Relaxed structures: amorphous Hf0.6Ta0.4O1.6N0.4 on GaN

The learned potential PET-MAD made the insulator by melting and quenching. DFT then relaxed each cell, the stacks only partly.

A periodic stack with two interfaces, and hydrogen caps where the channel is cut (Ga120H18Hf21N136O62Ta14), relaxed in r2SCAN:
371
Lattice="9.5674 5.5237 0 -9.5674 5.5237 0 0 0 45.1361" pbc="T T T"
Ga 4.721 8.273 0.003
Ga -1.638 8.289 0.088
Ga 1.599 8.261 0.113
Ga 6.344 5.528 0.315
N -0.043 1.846 0.593
N 3.11 1.85 0.617
N -1.628 4.594 0.596
N 1.513 4.616 0.57
N 4.761 4.57 0.633
N -3.234 7.332 0.635
N -3.204 1.849 0.66
N -7.988 4.613 0.664
N -4.841 4.589 0.674
N 7.962 4.626 0.663
N 3.176 7.302 0.669
N -0.029 7.377 0.666
Ga 1.577 4.604 2.537
Ga -0.001 1.849 2.557
Ga 3.169 1.84 2.568
Ga -3.186 1.864 2.621
Ga -7.968 4.609 2.599
Ga -4.793 4.606 2.595
Ga -1.596 4.606 2.557
Ga 4.761 4.589 2.613
Ga -3.202 7.353 2.583
Ga 0.001 7.357 2.603
Ga 3.192 7.351 2.597
Ga -1.579 10.127 2.634
N 0 0 3.237
N -4.784 2.762 3.237
N -1.595 2.762 3.237
N 1.595 2.762 3.237
N 4.784 2.762 3.237
N -6.378 5.524 3.237
N -3.189 5.524 3.237
N 0 5.524 3.237
N 3.189 5.524 3.237
N 6.378 5.524 3.237
N -1.595 8.286 3.237
N 1.595 8.286 3.237
Ga 0 0 5.194
Ga -4.784 2.762 5.194
Ga -1.595 2.762 5.194
Ga 1.595 2.762 5.194
Ga 4.784 2.762 5.194
Ga -6.378 5.524 5.194
Ga -3.189 5.524 5.194
Ga 0 5.524 5.194
Ga 3.189 5.524 5.194
Ga 6.378 5.524 5.194
Ga -1.595 8.286 5.194
Ga 1.595 8.286 5.194
N -3.189 1.841 5.834
N 0 1.841 5.834
N 3.189 1.841 5.834
N -7.973 4.603 5.834
N -4.784 4.603 5.834
N -1.595 4.603 5.834
N 1.595 4.603 5.834
N 4.784 4.603 5.834
N 7.973 4.603 5.834
N -3.189 7.365 5.834
N 0 7.365 5.834
N 3.189 7.365 5.834
Ga -3.189 1.841 7.792
Ga 0 1.841 7.792
Ga 3.189 1.841 7.792
Ga -7.973 4.603 7.792
Ga -4.784 4.603 7.792
Ga -1.595 4.603 7.792
Ga 1.595 4.603 7.792
Ga 4.784 4.603 7.792
Ga 7.973 4.603 7.792
Ga -3.189 7.365 7.792
Ga 0 7.365 7.792
Ga 3.189 7.365 7.792
N 0 0 8.432
N -4.784 2.762 8.432
N -1.595 2.762 8.432
N 1.595 2.762 8.432
N 4.784 2.762 8.432
N -6.378 5.524 8.432
N -3.189 5.524 8.432
N 0 5.524 8.432
N 3.189 5.524 8.432
N 6.378 5.524 8.432
N -1.595 8.286 8.432
N 1.595 8.286 8.432
Ga 0 0 10.389
Ga -4.784 2.762 10.389
Ga -1.595 2.762 10.389
Ga 1.595 2.762 10.389
Ga 4.784 2.762 10.389
Ga -6.378 5.524 10.389
Ga -3.189 5.524 10.389
Ga 0 5.524 10.389
Ga 3.189 5.524 10.389
Ga 6.378 5.524 10.389
Ga -1.595 8.286 10.389
Ga 1.595 8.286 10.389
N -3.189 1.841 11.029
N 0 1.841 11.029
N 3.189 1.841 11.029
N -7.973 4.603 11.029
N -4.784 4.603 11.029
N -1.595 4.603 11.029
N 1.595 4.603 11.029
N 4.784 4.603 11.029
N 7.973 4.603 11.029
N -3.189 7.365 11.029
N 0 7.365 11.029
N 3.189 7.365 11.029
H -3.189 1.841 12.049
H 0 1.841 12.049
H 3.189 1.841 12.049
H -7.973 4.603 12.049
H -1.595 4.603 12.049
H 4.784 4.603 12.049
H -3.189 7.365 12.049
H 0 7.365 12.049
H 3.189 7.365 12.049
H -3.189 1.841 16.009
H 0 1.841 16.009
H 3.189 1.841 16.009
H -7.973 4.603 16.009
H -1.595 4.603 16.009
H 4.784 4.603 16.009
H -3.189 7.365 16.009
H 0 7.365 16.009
H 3.189 7.365 16.009
N -3.189 1.841 17.029
N 0 1.841 17.029
N 3.189 1.841 17.029
N -7.973 4.603 17.029
N -4.784 4.603 17.029
N -1.595 4.603 17.029
N 1.595 4.603 17.029
N 4.784 4.603 17.029
N 7.973 4.603 17.029
N -3.189 7.365 17.029
N 0 7.365 17.029
N 3.189 7.365 17.029
Ga 0 0 17.669
Ga -4.784 2.762 17.669
Ga -1.595 2.762 17.669
Ga 1.595 2.762 17.669
Ga 4.784 2.762 17.669
Ga -6.378 5.524 17.669
Ga -3.189 5.524 17.669
Ga 0 5.524 17.669
Ga 3.189 5.524 17.669
Ga 6.378 5.524 17.669
Ga -1.595 8.286 17.669
Ga 1.595 8.286 17.669
N 0 0 19.626
N -4.784 2.762 19.626
N -1.595 2.762 19.626
N 1.595 2.762 19.626
N 4.784 2.762 19.626
N -6.378 5.524 19.626
N -3.189 5.524 19.626
N 0 5.524 19.626
N 3.189 5.524 19.626
N 6.378 5.524 19.626
N -1.595 8.286 19.626
N 1.595 8.286 19.626
Ga -3.189 1.841 20.266
Ga 0 1.841 20.266
Ga 3.189 1.841 20.266
Ga -7.973 4.603 20.266
Ga -4.784 4.603 20.266
Ga -1.595 4.603 20.266
Ga 1.595 4.603 20.266
Ga 4.784 4.603 20.266
Ga 7.973 4.603 20.266
Ga -3.189 7.365 20.266
Ga 0 7.365 20.266
Ga 3.189 7.365 20.266
N -3.189 1.841 22.223
N 0 1.841 22.223
N 3.189 1.841 22.223
N -7.973 4.603 22.223
N -4.784 4.603 22.223
N -1.595 4.603 22.223
N 1.595 4.603 22.223
N 4.784 4.603 22.223
N 7.973 4.603 22.223
N -3.189 7.365 22.223
N 0 7.365 22.223
N 3.189 7.365 22.223
Ga 0 0 22.863
Ga -4.784 2.762 22.863
Ga -1.595 2.762 22.863
Ga 1.595 2.762 22.863
Ga 4.784 2.762 22.863
Ga -6.378 5.524 22.863
Ga -3.189 5.524 22.863
Ga 0 5.524 22.863
Ga 3.189 5.524 22.863
Ga 6.378 5.524 22.863
Ga -1.595 8.286 22.863
Ga 1.595 8.286 22.863
N 0 0 24.82
N -4.784 2.762 24.82
N -1.595 2.762 24.82
N 1.595 2.762 24.82
N 4.784 2.762 24.82
N -6.378 5.524 24.82
N -3.189 5.524 24.82
N 0 5.524 24.82
N 3.189 5.524 24.82
N 6.378 5.524 24.82
N -1.595 8.286 24.82
N 1.595 8.286 24.82
Ga -3.19 1.843 25.434
Ga 4.797 4.608 25.447
Ga 0.011 1.848 25.474
Ga -4.779 4.611 25.475
Ga -1.596 4.622 25.455
Ga 1.594 4.601 25.476
Ga -6.38 7.357 25.494
Ga -3.178 7.362 25.459
Ga 0.007 7.366 25.48
Ga 3.189 7.376 25.474
Ga -1.591 10.119 25.484
Ga 1.601 10.116 25.48
N -3.16 1.862 27.366
N 0.041 1.881 27.446
N -4.754 4.623 27.416
N 1.634 4.6 27.427
N 4.857 4.616 27.388
N -1.578 4.66 27.384
N -3.142 7.376 27.391
N 0.041 7.353 27.427
N 3.231 7.391 27.434
N -1.562 10.107 27.448
N 1.614 10.098 27.415
N -6.343 7.343 27.496
Ga -1.587 2.819 27.94
Ga -4.723 2.794 28.009
Ga -9.54 5.537 28.034
Ga 3.247 5.535 28.003
Ga -4.707 8.291 27.959
Ga -6.369 5.463 28.116
Ga 0.026 5.523 28.061
Ga -3.16 5.551 28.131
Ga 6.441 5.558 28.057
Ga -1.545 8.253 28.096
Ga 1.648 2.772 28.156
Ga 1.608 8.259 28.153
O -1.69 3.12 29.776
O -9.322 5.576 29.831
O 6.766 6.007 29.821
O -4.58 2.845 29.928
O 4.978 2.973 29.885
O -6.457 5.033 29.949
O 0.015 5.365 29.929
N 3.532 5.493 29.873
O -1.58 7.909 29.92
N -3.431 5.732 29.967
N 1.845 2.966 30.125
N 1.607 8.078 30.075
Ta 3.472 3.821 30.712
Hf 3.373 7.271 30.943
Ta -2.724 1.902 31.022
Hf -0.011 3.486 31.003
Hf 1.255 9.977 30.961
Hf -4.729 4.719 31.075
Hf -3.111 7.414 31.079
Hf 0.129 6.808 31.396
O -1.071 1.891 31.86
O -5.014 6.578 31.894
O -0.282 8.996 31.943
O 5.287 6.766 32.006
O 2.036 6.309 32.055
O -1.753 6.531 32.308
N -3.161 3.72 32.394
O 3.474 8.825 32.362
N 0.058 4.766 32.568
O -7.491 5.402 32.633
N 3.512 3.641 32.686
Ta -6.581 7.141 32.987
N -3.037 8.832 33.294
Ta -1.846 4.773 33.403
O 1.187 2.227 33.605
Hf 2.256 5.186 33.771
Hf 5.103 7.882 33.786
Ta -1.07 9.151 33.797
N 0.754 8.097 34.038
N 8.688 5.431 34.169
O 3.551 6.611 34.219
Hf 2.366 9.386 34.221
Ta 5.072 3.353 34.517
N -5.611 7.035 34.504
O -2.944 5.732 34.569
Ta 0.358 1.154 34.923
O -1.123 3.841 34.941
O 6.477 7.216 34.934
N -5.242 3.893 35.029
O 3.188 4.003 35.275
O -7.859 5.509 35.289
O 1.117 5.431 35.416
Hf -4.547 5.728 35.775
O -1.132 8.558 35.774
O 5.425 4.733 35.881
Hf 0.579 7.371 35.962
O -3.871 7.766 35.98
O 2.226 8.481 36.239
O 0.262 2.34 36.434
O -0.964 6.051 36.391
Ta -0.08 4.244 36.538
Hf 6.124 6.55 36.754
Ta 3.683 4.46 37.144
Hf -2.284 7.394 37.064
Ta -5.741 3.426 37.228
O -3.964 2.89 37.355
O -5.783 5.232 37.354
O 1.772 4.435 37.704
O -3.234 5.692 37.659
N 7.719 6.25 37.843
N 4.256 6.109 37.865
O 0.728 7.142 38.145
O 4.527 3.232 38.207
O -0.768 4.459 38.328
O 0.012 9.812 38.801
O -2.485 7.762 38.942
O 3.212 8.455 38.969
Hf 0.838 5.37 39.373
Ta 8.34 5.551 39.414
Hf 1.253 8.517 39.644
Hf -2.551 5.539 39.652
Hf 4.085 6.636 39.897
Hf -4.016 8.722 39.989
O 6.902 4.683 40.243
O -0.71 6.256 40.351
O 2.095 6.646 40.373
O -0.419 1.314 40.603
O 4.185 4.748 40.651
O 5.527 7.583 40.736
O 1.252 3.957 40.819
O -7.463 4.524 40.766
O -4.229 4.926 40.771
N -5.648 7.617 40.836
O -1.767 3.958 40.873
N -2.99 7.188 41.324
O 0.134 8.583 41.425
Hf -0.263 2.882 41.724
Hf 3.007 3.658 42.012
Ta -4.705 6.489 41.991
Hf -3.472 3.414 42.076
Ta -1.121 7.283 42.096
Ta 1.584 9.97 42.521
O 1.348 2.816 43.146
O -1.719 2.751 43.205
O -6.437 5.451 43.219
O -0.434 5.934 43.231
O 3.215 5.09 43.31
O -3.53 5.269 43.306
O -9.372 5.461 43.285
O -5.097 8.002 43.318
O 4.887 8.156 43.377
O -1.707 8.445 43.426
O 1.823 8.385 43.439
Ga 1.527 2.775 45.014
Ga 3.148 5.501 45.049
Ga -0.076 5.574 45.043
Ga -0.009 0.006 45.126
Ga -1.633 2.758 45.068
Ga -6.39 5.528 45.128
Ga -3.251 5.474 45.103
Ga -4.829 8.247 45.117

A periodic stack with two interfaces, and hydrogen caps where the channel is cut (Ga120H18Hf21N136O62Ta14), relaxed in r2SCAN:
371
Lattice="9.5674 5.5237 0 -9.5674 5.5237 0 0 0 46.9046" pbc="T T T"
Ga -1.629 2.803 0.035
Ga -4.824 2.794 0.14
Ga -6.41 5.523 0.056
Ga 1.545 8.31 0.062
Ga 6.355 5.524 0.298
N 4.722 4.622 0.549
N -0.032 1.863 0.623
N 1.593 4.653 0.56
N -0.037 7.349 0.633
N -3.218 7.381 0.578
N 3.17 1.859 0.662
N -7.999 4.628 0.685
N -4.791 4.65 0.669
N -1.627 4.637 0.657
N 3.153 7.41 0.697
N 6.358 7.371 0.67
N -1.626 10.108 0.652
Ga 1.592 4.617 2.536
Ga 0.001 1.845 2.578
Ga 3.184 1.844 2.593
Ga -3.186 1.857 2.644
Ga -7.972 4.605 2.608
Ga -4.78 4.623 2.604
Ga -1.597 4.619 2.582
Ga 4.75 4.595 2.58
Ga -3.193 7.362 2.552
Ga -0.005 7.354 2.579
Ga 3.177 7.365 2.609
Ga -1.581 10.112 2.619
N 0 0 3.237
N -4.784 2.762 3.237
N -1.595 2.762 3.237
N 1.595 2.762 3.237
N 4.784 2.762 3.237
N -6.378 5.524 3.237
N -3.189 5.524 3.237
N 0 5.524 3.237
N 3.189 5.524 3.237
N 6.378 5.524 3.237
N -1.595 8.286 3.237
N 1.595 8.286 3.237
Ga 0 0 5.194
Ga -4.784 2.762 5.194
Ga -1.595 2.762 5.194
Ga 1.595 2.762 5.194
Ga 4.784 2.762 5.194
Ga -6.378 5.524 5.194
Ga -3.189 5.524 5.194
Ga 0 5.524 5.194
Ga 3.189 5.524 5.194
Ga 6.378 5.524 5.194
Ga -1.595 8.286 5.194
Ga 1.595 8.286 5.194
N -3.189 1.841 5.835
N 0 1.841 5.835
N 3.189 1.841 5.835
N -7.973 4.603 5.835
N -4.784 4.603 5.835
N -1.595 4.603 5.835
N 1.595 4.603 5.835
N 4.784 4.603 5.835
N 7.973 4.603 5.835
N -3.189 7.365 5.835
N 0 7.365 5.835
N 3.189 7.365 5.835
Ga -3.189 1.841 7.792
Ga 0 1.841 7.792
Ga 3.189 1.841 7.792
Ga -7.973 4.603 7.792
Ga -4.784 4.603 7.792
Ga -1.595 4.603 7.792
Ga 1.595 4.603 7.792
Ga 4.784 4.603 7.792
Ga 7.973 4.603 7.792
Ga -3.189 7.365 7.792
Ga 0 7.365 7.792
Ga 3.189 7.365 7.792
N 0 0 8.432
N -4.784 2.762 8.432
N -1.595 2.762 8.432
N 1.595 2.762 8.432
N 4.784 2.762 8.432
N -6.378 5.524 8.432
N -3.189 5.524 8.432
N 0 5.524 8.432
N 3.189 5.524 8.432
N 6.378 5.524 8.432
N -1.595 8.286 8.432
N 1.595 8.286 8.432
Ga 0 0 10.389
Ga -4.784 2.762 10.389
Ga -1.595 2.762 10.389
Ga 1.595 2.762 10.389
Ga 4.784 2.762 10.389
Ga -6.378 5.524 10.389
Ga -3.189 5.524 10.389
Ga 0 5.524 10.389
Ga 3.189 5.524 10.389
Ga 6.378 5.524 10.389
Ga -1.595 8.286 10.389
Ga 1.595 8.286 10.389
N -3.189 1.841 11.029
N 0 1.841 11.029
N 3.189 1.841 11.029
N -7.973 4.603 11.029
N -4.784 4.603 11.029
N -1.595 4.603 11.029
N 1.595 4.603 11.029
N 4.784 4.603 11.029
N 7.973 4.603 11.029
N -3.189 7.365 11.029
N 0 7.365 11.029
N 3.189 7.365 11.029
H -3.189 1.841 12.049
H 0 1.841 12.049
H 3.189 1.841 12.049
H -7.973 4.603 12.049
H -1.595 4.603 12.049
H 4.784 4.603 12.049
H -3.189 7.365 12.049
H 0 7.365 12.049
H 3.189 7.365 12.049
H -3.189 1.841 16.009
H 0 1.841 16.009
H 3.189 1.841 16.009
H -7.973 4.603 16.009
H -1.595 4.603 16.009
H 4.784 4.603 16.009
H -3.189 7.365 16.009
H 0 7.365 16.009
H 3.189 7.365 16.009
N -3.189 1.841 17.029
N 0 1.841 17.029
N 3.189 1.841 17.029
N -7.973 4.603 17.029
N -4.784 4.603 17.029
N -1.595 4.603 17.029
N 1.595 4.603 17.029
N 4.784 4.603 17.029
N 7.973 4.603 17.029
N -3.189 7.365 17.029
N 0 7.365 17.029
N 3.189 7.365 17.029
Ga 0 0 17.669
Ga -4.784 2.762 17.669
Ga -1.595 2.762 17.669
Ga 1.595 2.762 17.669
Ga 4.784 2.762 17.669
Ga -6.378 5.524 17.669
Ga -3.189 5.524 17.669
Ga 0 5.524 17.669
Ga 3.189 5.524 17.669
Ga 6.378 5.524 17.669
Ga -1.595 8.286 17.669
Ga 1.595 8.286 17.669
N 0 0 19.626
N -4.784 2.762 19.626
N -1.595 2.762 19.626
N 1.595 2.762 19.626
N 4.784 2.762 19.626
N -6.378 5.524 19.626
N -3.189 5.524 19.626
N 0 5.524 19.626
N 3.189 5.524 19.626
N 6.378 5.524 19.626
N -1.595 8.286 19.626
N 1.595 8.286 19.626
Ga -3.189 1.841 20.266
Ga 0 1.841 20.266
Ga 3.189 1.841 20.266
Ga -7.973 4.603 20.266
Ga -4.784 4.603 20.266
Ga -1.595 4.603 20.266
Ga 1.595 4.603 20.266
Ga 4.784 4.603 20.266
Ga 7.973 4.603 20.266
Ga -3.189 7.365 20.266
Ga 0 7.365 20.266
Ga 3.189 7.365 20.266
N -3.189 1.841 22.223
N 0 1.841 22.223
N 3.189 1.841 22.223
N -7.973 4.603 22.223
N -4.784 4.603 22.223
N -1.595 4.603 22.223
N 1.595 4.603 22.223
N 4.784 4.603 22.223
N 7.973 4.603 22.223
N -3.189 7.365 22.223
N 0 7.365 22.223
N 3.189 7.365 22.223
Ga 0 0 22.863
Ga -4.784 2.762 22.863
Ga -1.595 2.762 22.863
Ga 1.595 2.762 22.863
Ga 4.784 2.762 22.863
Ga -6.378 5.524 22.863
Ga -3.189 5.524 22.863
Ga 0 5.524 22.863
Ga 3.189 5.524 22.863
Ga 6.378 5.524 22.863
Ga -1.595 8.286 22.863
Ga 1.595 8.286 22.863
N 0 0 24.82
N -4.784 2.762 24.82
N -1.595 2.762 24.82
N 1.595 2.762 24.82
N 4.784 2.762 24.82
N -6.378 5.524 24.82
N -3.189 5.524 24.82
N 0 5.524 24.82
N 3.189 5.524 24.82
N 6.378 5.524 24.82
N -1.595 8.286 24.82
N 1.595 8.286 24.82
Ga 0.005 1.838 25.42
Ga 6.369 7.364 25.428
Ga -1.586 10.122 25.441
Ga -7.961 4.596 25.5
Ga -4.782 4.603 25.499
Ga -1.594 4.622 25.464
Ga 1.584 4.594 25.457
Ga 4.79 4.584 25.451
Ga -6.372 7.36 25.519
Ga -3.181 7.365 25.513
Ga 0.002 7.367 25.491
Ga 3.192 7.375 25.455
N 0.011 1.835 27.33
N 6.383 7.349 27.347
N 4.815 4.53 27.402
N -4.762 4.591 27.448
N -1.577 4.631 27.422
N 1.597 4.565 27.392
N 0.012 7.351 27.441
N 3.216 7.352 27.384
N -1.555 10.118 27.354
N -6.353 7.34 27.532
N -3.147 7.355 27.507
N 1.627 10.101 27.479
Ga -1.585 2.754 27.87
Ga 3.225 5.489 27.883
Ga 0.01 0.016 27.98
Ga 6.416 5.517 27.951
Ga 1.571 2.737 28.087
Ga -3.172 5.503 28.131
Ga 0.029 5.509 28.087
Ga 1.619 8.231 28.127
Ga 4.811 8.237 28.089
Ga -1.533 8.321 28.12
Ga -6.349 5.478 28.182
Ga -4.745 8.245 28.159
O -1.658 2.852 29.72
O 3.17 5.428 29.726
O 6.405 5.374 29.743
O -0.054 0.225 29.82
O 1.188 2.564 29.857
O 0.316 5.562 29.936
O -1.452 8.684 29.939
N -4.606 2.681 29.963
O -3.208 5.345 30.03
N 1.709 8.037 30.022
O -6.183 5.344 30.057
O -4.473 8.039 30.14
Ta 1.883 6.165 30.752
Ta -0.297 2.044 30.932
Ta -3.261 3.559 30.879
Hf 6.424 3.929 30.932
Hf 3.19 8.981 31.229
Hf 0.015 9.816 31.243
Hf -4.952 6.397 31.38
O -4.655 4.362 32.042
O 3.132 7.158 32.123
N -2.099 2.596 32.22
O 0.42 3.304 32.191
O 1.688 9.697 32.236
N -0.372 0.604 32.31
O 2.346 4.921 32.346
O -1.649 9.474 32.299
N 5.788 5.44 32.421
O -6.448 7.306 32.366
O -3.797 6.579 33.06
Ta 4.101 5.726 33.247
Ta 2.354 3.223 33.321
Ta 7.546 5.868 33.317
Ta -0.935 3.214 33.762
N 3.886 3.998 34.244
O -1.473 4.979 34.237
O 4.483 6.942 34.54
N 0.893 2.886 34.572
O 7.481 4.565 34.684
Ta -3.211 5.723 34.675
N -1.79 1.825 34.856
O -3.906 4.14 35.371
Hf 6.116 3.702 35.773
N -3.21 7.079 35.969
Hf 5.771 7.588 35.97
Hf 0.472 1.9 36.37
O 5.728 5.577 36.53
O -8.887 5.538 36.775
O 2.245 2.488 37.007
O 3.908 8.092 37.055
O 1.998 5.32 37.331
O 4.741 3.227 37.49
O -2.377 9.132 37.511
O -0.478 2.889 37.733
N -3.29 2.196 37.98
Ta 3.016 3.903 37.992
O -3.714 5.382 38.145
O 1.203 8.439 38.09
Hf 2.606 7.077 38.209
Hf -3.427 7.342 38.216
Hf -4.588 3.661 38.508
Hf 6.215 5.309 38.549
Hf 0.345 10.184 38.475
O 8.193 5.843 38.696
O 4.099 5.463 38.822
Hf -1.657 2.415 39.207
O -7.765 5.637 39.583
N 2.273 3.208 39.733
O -5.069 6.931 39.721
O -2.042 6.919 39.698
O 3.546 8.203 39.765
O 6.401 3.708 39.999
O -0.947 4.349 40.048
O 1.497 6.312 40.045
N -3.565 3.658 40.344
O -0.202 8.988 40.261
Ta -6.747 6.998 40.379
Hf 0.938 4.519 40.565
O 6.346 6.411 40.553
O -0.64 1.688 40.803
Hf -2.527 5.285 40.811
Ta -1.885 8.491 41.15
Hf 4.927 7.704 41.319
Hf 1.286 7.945 41.286
Ta 7.83 6.384 42.104
O -2.862 7.004 42.169
O 3.089 7.107 42.215
O -6.611 7.079 42.303
O 0.94 4.179 42.441
N -0.272 7.369 42.459
N -1.59 9.977 42.456
O -4.997 3.722 42.84
O -1.983 4.539 42.795
O 1.659 9.285 42.769
N 6.352 7.372 42.98
O -0.483 1.601 43.3
Hf -1.628 6.44 43.791
Ta -3.394 3.515 43.902
Hf -0.062 9.285 43.869
Hf -0.02 3.4 43.957
Hf 3.108 7.952 44.026
Ta -6.484 7.267 44.215
N 1.626 2.69 44.989
O -0.259 5.314 44.961
O -3.171 5.448 44.963
O 3.251 6.225 45.009
O -5.031 8.125 44.996
O -1.467 8.076 45.007
O -1.834 2.998 45.125
O -6.475 5.646 45.1
O 1.461 8.367 45.14
O -4.787 2.988 45.225
O -0.17 10.714 45.156
Ga 3.147 5.644 46.718
Ga 4.748 2.754 46.846
Ga -3.215 5.526 46.814
Ga -0.041 5.523 46.811
Ga -0.012 0.015 46.891
Ga 1.586 2.785 46.885
Ga -1.606 8.273 46.857
